Relaxed structures from a DFT study of the midpoint of the slip by 1/3[1-100] on (0001) in Ti (P63/mmc)

They can include metastable forms and reference structures, such as a clean host or a free molecule. Learned potentials proposed many of the starting structures, and made any amorphous part.

The alloy (Ti72), relaxed in r2SCAN with the slip held at 50% of its length:
72
Lattice="8.8094 -5.0861 0 0 10.1723 0 -0.7341 -0.4238 13.9841" pbc="T T T"
Ti 5.139 -2.119 1.327
Ti 8.075 -2.119 1.327
Ti 0.734 0.424 1.327
Ti 3.671 0.424 1.327
Ti 6.607 0.424 1.327
Ti 2.202 2.967 1.327
Ti 5.139 2.967 1.327
Ti 8.075 2.967 1.327
Ti 0.734 5.51 1.327
Ti 3.671 5.51 1.327
Ti 6.607 5.51 1.327
Ti 2.202 8.053 1.327
Ti 8.075 -3.815 3.618
Ti 3.671 -1.272 3.618
Ti 6.607 -1.272 3.618
Ti 2.202 1.272 3.618
Ti 5.139 1.272 3.618
Ti 8.075 1.272 3.618
Ti 0.734 3.815 3.618
Ti 3.671 3.815 3.618
Ti 6.607 3.815 3.618
Ti 2.202 6.358 3.618
Ti 5.139 6.358 3.618
Ti 0.734 8.901 3.618
Ti 5.139 -2.119 5.948
Ti 8.075 -2.119 5.948
Ti 0.734 0.424 5.948
Ti 3.671 0.424 5.948
Ti 6.607 0.424 5.948
Ti 2.202 2.967 5.948
Ti 5.139 2.967 5.948
Ti 8.075 2.967 5.948
Ti 0.734 5.51 5.948
Ti 3.671 5.51 5.948
Ti 6.607 5.51 5.948
Ti 2.202 8.053 5.948
Ti 8.075 -3.815 8.262
Ti 3.671 -1.272 8.262
Ti 6.607 -1.272 8.262
Ti 2.202 1.272 8.262
Ti 5.139 1.272 8.262
Ti 8.075 1.272 8.262
Ti 0.734 3.815 8.262
Ti 3.671 3.815 8.262
Ti 6.607 3.815 8.262
Ti 2.202 6.358 8.262
Ti 5.139 6.358 8.262
Ti 0.734 8.901 8.262
Ti 5.139 -2.119 10.591
Ti 8.075 -2.119 10.591
Ti 0.734 0.424 10.591
Ti 3.671 0.424 10.591
Ti 6.607 0.424 10.591
Ti 2.202 2.967 10.591
Ti 5.139 2.967 10.591
Ti 8.075 2.967 10.591
Ti 0.734 5.51 10.591
Ti 3.671 5.51 10.591
Ti 6.607 5.51 10.591
Ti 2.202 8.053 10.591
Ti 8.075 -3.815 12.883
Ti 3.671 -1.272 12.883
Ti 6.607 -1.272 12.883
Ti 2.202 1.272 12.883
Ti 5.139 1.272 12.883
Ti 8.075 1.272 12.883
Ti 0.734 3.815 12.883
Ti 3.671 3.815 12.883
Ti 6.607 3.815 12.883
Ti 2.202 6.358 12.883
Ti 5.139 6.358 12.883
Ti 0.734 8.901 12.883
